Relaxed point defects in Mg2CdTe3 (Cc)

Each is one defect in a periodic cell, named by the atoms that it adds and removes. Nearby atoms may have rearranged, and its site needn't be the most stable one. Unless it was free, the lattice is the bulk crystal's, which may come from another functional.

Cd in place of one Te atom (Cd9Mg16Te23, charge -2), relaxed in r2SCAN+rVV10:
48
Lattice="6.5995 -6.8565 -7.4644 6.5995 6.8565 -7.4644 9.2289 -6.8565 7.4743" pbc="T T T"
Mg 15.72 -3.443 -11.159
Mg 11.999 -1.175 -11.166
Te 14.677 -0.978 -10.514
Te 10.627 1.146 -10.346
Te 10.577 -3.368 -10.086
Cd 14.573 -1.15 -7.726
Mg 10.555 1.069 -7.589
Mg 6.612 3.457 -7.451
Cd 8.891 -5.876 -7.353
Mg 14.463 -5.753 -7.412
Mg 10.455 -3.436 -7.141
Te 13.178 1.145 -6.736
Te 17.137 -5.674 -6.577
Te 13.256 -3.386 -6.575
Te 9.216 -1.063 -6.48
Te 9.167 3.13 -6.462
Cd 10.245 -5.354 -4.973
Cd 13.023 1.152 -3.935
Mg 13.287 -8.028 -3.76
Mg 13.274 -3.431 -3.779
Cd 17.165 -5.69 -3.728
Mg 9.148 -1.228 -3.697
Mg 5.333 -3.31 -3.633
Cd 5.214 1.101 -3.593
Te 8.011 -3.616 -2.972
Te 11.835 -1.199 -2.871
Te 11.815 -10.238 -2.832
Te 15.892 -8.048 -2.78
Te 12.091 -5.729 -2.755
Te 15.874 -3.344 -2.775
Te 7.932 1.091 -2.718
Te 3.931 -1.154 -2.525
Mg 15.508 -12.486 -0.252
Mg 7.972 -3.469 -0.209
Mg 11.832 -10.233 -0.038
Mg 11.891 -5.72 0.008
Cd 11.848 -1.176 -0.024
Cd 15.784 -7.966 0.057
Te 6.742 -1.265 0.94
Te 14.499 -1.127 0.945
Te 14.401 -10.249 0.996
Te 10.572 -7.974 0.956
Te 14.474 -5.638 1.013
Te 10.541 -3.484 0.951
Cd 3.783 -1.128 1.033
Mg 10.652 -7.945 3.771
Mg 10.632 -3.454 3.765
Te 9.091 -5.696 4.438

Cd in place of one Te atom (Cd9Mg16Te23, charge -4), relaxed in r2SCAN+rVV10:
48
Lattice="6.5995 -6.8565 -7.4644 6.5995 6.8565 -7.4644 9.2289 -6.8565 7.4743" pbc="T T T"
Mg 15.769 -3.258 -11.33
Mg 11.968 -1.178 -11.201
Te 14.578 -0.967 -10.346
Te 10.649 1.137 -10.28
Te 10.618 -3.395 -10.188
Cd 14.419 -1.218 -7.591
Mg 14.518 -5.742 -7.475
Mg 6.749 3.499 -7.459
Mg 6.677 -5.843 -7.383
Cd 6.691 -1.19 -7.404
Mg 10.392 1.149 -7.441
Mg 10.425 -3.985 -7.245
Te 17.175 -5.651 -6.594
Te 13.089 1.132 -6.619
Te 9.349 3.552 -6.623
Te 13.189 -3.502 -6.497
Te 9.36 -1.283 -6.544
Cd 10.574 -7.006 -5.496
Cd 8.498 -5.116 -5.39
Mg 5.439 -3.478 -3.858
Mg 9.175 -1.17 -3.76
Cd 13.118 1.198 -3.801
Mg 13.335 -7.928 -3.712
Cd 17.217 -5.668 -3.741
Mg 13.22 -3.509 -3.711
Cd 5.296 1.118 -3.704
Te 4.079 -1.267 -2.885
Te 11.848 -1.191 -2.858
Te 11.826 -10.164 -2.843
Te 15.962 -8.048 -2.799
Te 7.991 -3.444 -2.769
Te 15.87 -3.341 -2.8
Te 8.027 1.215 -2.819
Te 11.953 -5.739 -2.738
Cd 2.742 0.291 -0.505
Mg 11.805 -10.168 -0.055
Mg 11.986 -5.758 -0.005
Mg 7.885 -3.463 -0.018
Cd 11.761 -1.243 -0.012
Te 14.412 -10.331 0.809
Te 14.621 -5.657 0.906
Te 14.4 -1.227 0.928
Te 10.516 -7.934 0.97
Te 10.514 -3.583 0.985
Te 6.772 -1.17 0.987
Mg 10.677 -7.925 3.776
Mg 10.649 -3.513 3.78
Te 9.158 -5.713 4.659

Cd in place of one Te atom (Cd9Mg16Te23, charge -3, atomic moments summing to 0.3 μB), relaxed in r2SCAN+rVV10:
48
Lattice="6.5995 -6.8565 -7.4644 6.5995 6.8565 -7.4644 9.2289 -6.8565 7.4743" pbc="T T T"
Mg 15.775 -3.288 -11.323
Mg 11.956 -1.184 -11.195
Te 14.614 -0.923 -10.463
Te 10.642 1.135 -10.275
Te 10.588 -3.424 -10.156
Cd 14.431 -1.245 -7.679
Mg 6.827 -5.729 -7.452
Mg 14.499 -5.737 -7.46
Mg 10.455 1.113 -7.46
Mg 6.688 3.514 -7.46
Cd 6.668 -1.178 -7.372
Mg 10.166 -4.008 -7.294
Te 17.152 -5.657 -6.581
Te 13.062 -3.502 -6.586
Te 13.138 1.104 -6.627
Te 9.308 3.471 -6.624
Te 9.345 -1.277 -6.522
Cd 10.978 -6.339 -5.606
Cd 8.415 -5.141 -5.193
Mg 13.232 -3.492 -3.785
Mg 5.354 -3.418 -3.798
Cd 13.132 1.151 -3.797
Mg 13.384 -8.006 -3.691
Cd 17.2 -5.668 -3.728
Mg 9.183 -1.132 -3.743
Cd 5.288 1.124 -3.709
Te 11.836 -10.21 -2.854
Te 11.854 -1.213 -2.855
Te 15.989 -8.058 -2.767
Te 12.019 -5.768 -2.772
Te 7.934 -3.38 -2.755
Te 15.856 -3.334 -2.809
Te 4.004 -1.208 -2.842
Te 8.004 1.224 -2.804
Cd 2.631 -0.357 -0.172
Mg 11.835 -10.222 -0.067
Mg 11.956 -5.783 -0.017
Mg 7.915 -3.481 -0.005
Cd 11.829 -1.193 -0.007
Te 14.429 -10.337 0.854
Te 10.509 -7.981 0.908
Te 14.581 -5.648 0.912
Te 10.559 -3.554 0.934
Te 14.472 -1.123 0.932
Te 6.766 -1.19 1.005
Mg 10.634 -7.932 3.707
Mg 10.651 -3.495 3.726
Te 9.195 -5.697 4.628

One interstitial Mg atom (Cd16Mg33Te48, charge +2), relaxed in r2SCAN+rVV10:
97
Lattice="-15.8285 0 -0.0099 -7.9142 13.713 -0.0049 5.2848 0 -14.9338" pbc="T T T"
Te -7.939 1.153 -14.033
Te 0.007 1.204 -14.012
Te -11.908 3.438 -13.985
Te -3.976 3.378 -13.98
Te -7.91 5.7 -13.98
Te 0.009 5.732 -13.972
Te -3.993 7.987 -14.019
Te -11.89 8.055 -14.021
Te -7.91 10.225 -13.978
Te -15.857 10.284 -13.982
Te -11.778 12.574 -13.973
Te -3.903 12.579 -13.994
Mg -17.105 12.596 -13.07
Cd -0.006 1.158 -11.179
Mg -11.883 3.445 -11.205
Mg -3.932 3.441 -11.199
Mg -7.91 5.738 -11.201
Mg 0.002 5.696 -11.191
Cd -11.845 7.986 -11.193
Cd -3.965 7.979 -11.192
Mg -7.918 10.27 -11.191
Mg -11.851 12.564 -11.19
Cd -7.836 1.275 -11.077
Mg -15.76 10.159 -11.093
Mg -4.074 12.573 -11.124
Te -13.207 5.693 -10.29
Te -5.294 5.67 -10.285
Te -17.156 12.534 -10.296
Te -9.231 12.541 -10.302
Te -5.189 1.143 -10.239
Te 2.667 1.173 -10.241
Te -9.274 3.504 -10.242
Te -1.332 3.463 -10.243
Te -9.192 7.999 -10.246
Te -1.307 7.956 -10.231
Te -13.164 10.314 -10.243
Te -5.3 10.288 -10.247
Mg -13.224 1.15 -7.468
Mg -1.312 3.445 -7.461
Cd -13.181 5.713 -7.463
Cd -5.266 5.698 -7.458
Mg -17.144 7.96 -7.454
Mg -9.243 7.989 -7.465
Mg -13.17 10.269 -7.456
Mg -5.291 10.283 -7.462
Cd -9.227 12.559 -7.472
Mg -5.274 1.162 -7.448
Mg -9.215 3.467 -7.45
Cd -17.142 12.565 -7.235
Te -10.581 1.202 -6.585
Te -2.644 1.172 -6.58
Te -14.522 8.028 -6.563
Te -6.61 8.019 -6.576
Te -14.526 3.405 -6.534
Te -6.611 3.395 -6.515
Te -10.525 5.717 -6.512
Te -2.613 5.705 -6.502
Te -18.494 10.222 -6.544
Te -10.559 10.251 -6.533
Te -14.442 12.569 -6.53
Te -6.558 12.569 -6.538
Cd -2.658 1.187 -3.766
Mg -14.514 3.453 -3.766
Cd -6.601 7.976 -3.76
Mg -10.557 10.248 -3.764
Mg -18.446 10.253 -3.754
Mg -6.627 12.578 -3.772
Cd -10.53 1.181 -3.746
Mg -6.595 3.424 -3.74
Mg -10.57 5.717 -3.737
Mg -2.656 5.722 -3.728
Cd -14.508 8.008 -3.741
Mg -14.52 12.574 -3.738
Te -19.805 12.544 -2.917
Te -11.861 12.543 -2.872
Te -7.878 1.141 -2.791
Te 0.023 1.157 -2.842
Te -11.906 3.453 -2.792
Te -3.986 3.475 -2.788
Te -15.856 5.696 -2.839
Te -7.943 5.676 -2.833
Te -11.847 7.993 -2.792
Te -3.945 8.012 -2.784
Te -15.842 10.324 -2.797
Te -7.93 10.313 -2.837
Mg -15.925 1.261 -0.123
Mg -7.998 10.183 -0.106
Cd -19.613 12.569 -0.15
Cd -12.077 12.564 -0.092
Mg -7.907 1.158 -0.02
Mg -11.831 3.514 -0.038
Mg -3.969 3.475 -0.022
Cd -15.848 5.737 -0.029
Cd -7.927 5.682 -0.023
Mg -19.762 7.928 -0.041
Mg -11.898 7.962 -0.028
Mg -15.809 10.28 -0.026

One interstitial Cd atom (Cd17Mg32Te48, charge +2), relaxed in r2SCAN+rVV10:
97
Lattice="-15.8285 0 -0.0099 -7.9142 13.713 -0.0049 5.2848 0 -14.9338" pbc="T T T"
Te -7.905 1.218 -14.046
Te -0.003 1.222 -14.012
Te -11.893 3.439 -13.989
Te -3.961 3.4 -13.978
Te -7.899 5.732 -13.98
Te 0.024 5.729 -13.971
Te -3.984 8.005 -14.022
Te -11.878 8.054 -14.021
Te -7.92 10.236 -13.978
Te -15.831 10.252 -13.998
Te -11.777 12.585 -13.969
Te -3.96 12.59 -14.033
Cd -17.12 12.617 -13.069
Cd -0.003 1.164 -11.178
Mg -11.882 3.45 -11.21
Mg -3.936 3.446 -11.195
Mg -7.911 5.742 -11.2
Mg 0.001 5.707 -11.189
Cd -11.852 7.998 -11.191
Cd -3.965 7.984 -11.194
Mg -7.917 10.282 -11.191
Mg -11.854 12.57 -11.186
Mg -4.069 12.574 -11.151
Cd -7.842 1.275 -11.078
Mg -15.776 10.179 -11.105
Te 2.673 1.173 -10.254
Te -13.206 5.699 -10.297
Te -5.296 5.677 -10.287
Te -9.194 8.009 -10.258
Te -5.298 10.296 -10.257
Te -9.231 12.55 -10.302
Te -5.194 1.147 -10.239
Te -9.276 3.508 -10.243
Te -1.332 3.469 -10.248
Te -1.309 7.967 -10.233
Te -13.177 10.324 -10.249
Te -17.164 12.541 -10.241
Mg -13.217 1.154 -7.482
Mg -5.265 1.175 -7.451
Mg -9.21 3.476 -7.453
Mg -1.304 3.452 -7.467
Cd -13.178 5.72 -7.47
Cd -5.264 5.707 -7.46
Mg -17.139 7.969 -7.458
Mg -9.233 8.004 -7.479
Mg -13.164 10.273 -7.464
Mg -5.286 10.297 -7.473
Cd -9.217 12.568 -7.473
Cd -17.136 12.574 -7.173
Te -10.581 1.216 -6.576
Te -2.635 1.18 -6.582
Te -14.518 8.036 -6.569
Te -6.604 8.033 -6.582
Te -14.517 3.41 -6.542
Te -6.608 3.404 -6.516
Te -10.517 5.734 -6.529
Te -2.608 5.712 -6.51
Te -18.494 10.224 -6.536
Te -10.553 10.26 -6.541
Te -14.428 12.578 -6.53
Te -6.549 12.58 -6.54
Cd -2.641 1.202 -3.767
Mg -14.51 3.459 -3.773
Mg -10.556 5.742 -3.758
Cd -6.594 7.995 -3.768
Mg -10.544 10.26 -3.771
Mg -6.615 12.587 -3.774
Cd -10.53 1.187 -3.737
Mg -6.589 3.437 -3.741
Mg -2.647 5.726 -3.739
Cd -14.502 8.021 -3.747
Mg -18.446 10.267 -3.745
Mg -14.519 12.584 -3.74
Te -19.802 12.555 -2.899
Te -11.857 12.556 -2.89
Te -7.873 1.154 -2.793
Te 0.036 1.163 -2.84
Te -11.896 3.479 -2.811
Te -3.979 3.483 -2.791
Te -15.848 5.706 -2.848
Te -7.934 5.693 -2.842
Te -11.839 8.011 -2.799
Te -3.936 8.016 -2.797
Te -15.839 10.336 -2.797
Te -7.921 10.326 -2.838
Mg -15.897 1.261 -0.118
Mg -11.789 3.595 -0.069
Mg -19.737 7.903 -0.058
Mg -7.983 10.204 -0.102
Cd -19.621 12.593 -0.124
Cd -12.145 12.578 -0.125
Mg -7.915 1.171 -0.022
Mg -3.952 3.475 -0.026
Cd -15.837 5.737 -0.036
Cd -7.909 5.708 -0.029
Mg -11.886 7.991 -0.036
Mg -15.819 10.288 -0.026

One Cd vacancy (Cd15Mg32Te48, charge -2), relaxed in r2SCAN+rVV10:
95
Lattice="-15.8285 0 -0.0099 -7.9142 13.713 -0.0049 5.2848 0 -14.9338" pbc="T T T"
Te -7.912 1.179 -14.05
Te 0.002 1.175 -14.031
Te -11.874 3.399 -13.983
Te -3.961 3.391 -13.998
Te -7.871 5.713 -14
Te 0.05 5.715 -13.976
Te -11.867 8.024 -14.032
Te -3.962 8.03 -14.047
Te -15.832 10.247 -13.998
Te -7.915 10.243 -14.001
Te -11.822 12.563 -13.995
Te -3.908 12.577 -13.993
Cd -7.912 1.184 -11.201
Cd 0.028 1.171 -11.176
Mg -3.913 3.421 -11.201
Mg -11.927 3.545 -11.17
Mg -7.925 5.72 -11.205
Mg 0.151 5.712 -11.161
Cd -11.932 7.848 -11.172
Cd -3.907 8.007 -11.2
Mg -7.91 10.249 -11.203
Mg -15.792 10.26 -11.193
Mg -11.878 12.54 -11.195
Mg -3.96 12.601 -11.194
Te -5.226 1.139 -10.267
Te -9.259 3.473 -10.253
Te -5.277 5.683 -10.312
Te -9.208 7.995 -10.258
Te -13.176 10.286 -10.26
Te -5.278 10.323 -10.27
Te -17.143 12.541 -10.318
Te -9.231 12.538 -10.311
Te 2.697 1.165 -10.242
Te -1.312 3.483 -10.245
Te -1.254 7.982 -10.247
Te -13.198 5.673 -10.039
Mg -5.272 1.133 -7.474
Cd -5.237 5.705 -7.463
Mg -5.257 10.296 -7.476
Cd -9.235 12.535 -7.462
Cd -17.144 12.587 -7.468
Mg -13.266 1.256 -7.436
Mg -1.162 3.435 -7.427
Mg -9.274 3.563 -7.432
Mg -9.29 7.875 -7.443
Mg -17.006 8.003 -7.436
Mg -13.252 10.168 -7.445
Te -14.392 7.815 -6.688
Te -10.569 1.199 -6.601
Te -2.634 1.185 -6.589
Te -14.403 3.579 -6.618
Te -10.716 5.716 -6.619
Te -6.61 8.033 -6.591
Te -18.464 10.242 -6.55
Te -6.607 3.389 -6.544
Te -2.57 5.715 -6.54
Te -10.574 10.225 -6.55
Te -14.458 12.551 -6.547
Te -6.547 12.581 -6.542
Mg -14.499 3.422 -3.907
Mg -10.557 5.727 -3.907
Cd -14.512 8.021 -3.94
Cd -10.561 1.19 -3.778
Cd -2.617 1.152 -3.762
Mg -6.585 3.43 -3.762
Mg -2.612 5.717 -3.762
Cd -6.587 7.998 -3.764
Mg -10.559 10.244 -3.773
Mg -18.447 10.283 -3.768
Mg -14.521 12.568 -3.768
Mg -6.608 12.583 -3.762
Te -15.812 5.688 -2.874
Te -7.942 5.684 -2.851
Te -11.878 12.537 -2.856
Te -19.795 12.551 -2.861
Te -7.88 1.145 -2.803
Te 0.048 1.161 -2.796
Te -11.893 3.492 -2.82
Te -3.966 3.465 -2.798
Te -11.855 7.982 -2.822
Te -3.915 8.001 -2.799
Te -15.832 10.309 -2.81
Te -7.931 10.321 -2.805
Mg -11.861 3.447 -0.052
Cd -15.827 5.704 -0.058
Mg -11.878 7.987 -0.056
Mg -7.916 1.135 -0.017
Mg -15.837 1.159 -0.026
Mg -3.938 3.446 -0.008
Cd -7.89 5.705 -0.022
Mg -19.775 7.988 -0.021
Mg -15.822 10.275 -0.029
Mg -7.905 10.295 -0.018
Cd -19.779 12.561 -0.026
Cd -11.866 12.559 -0.021
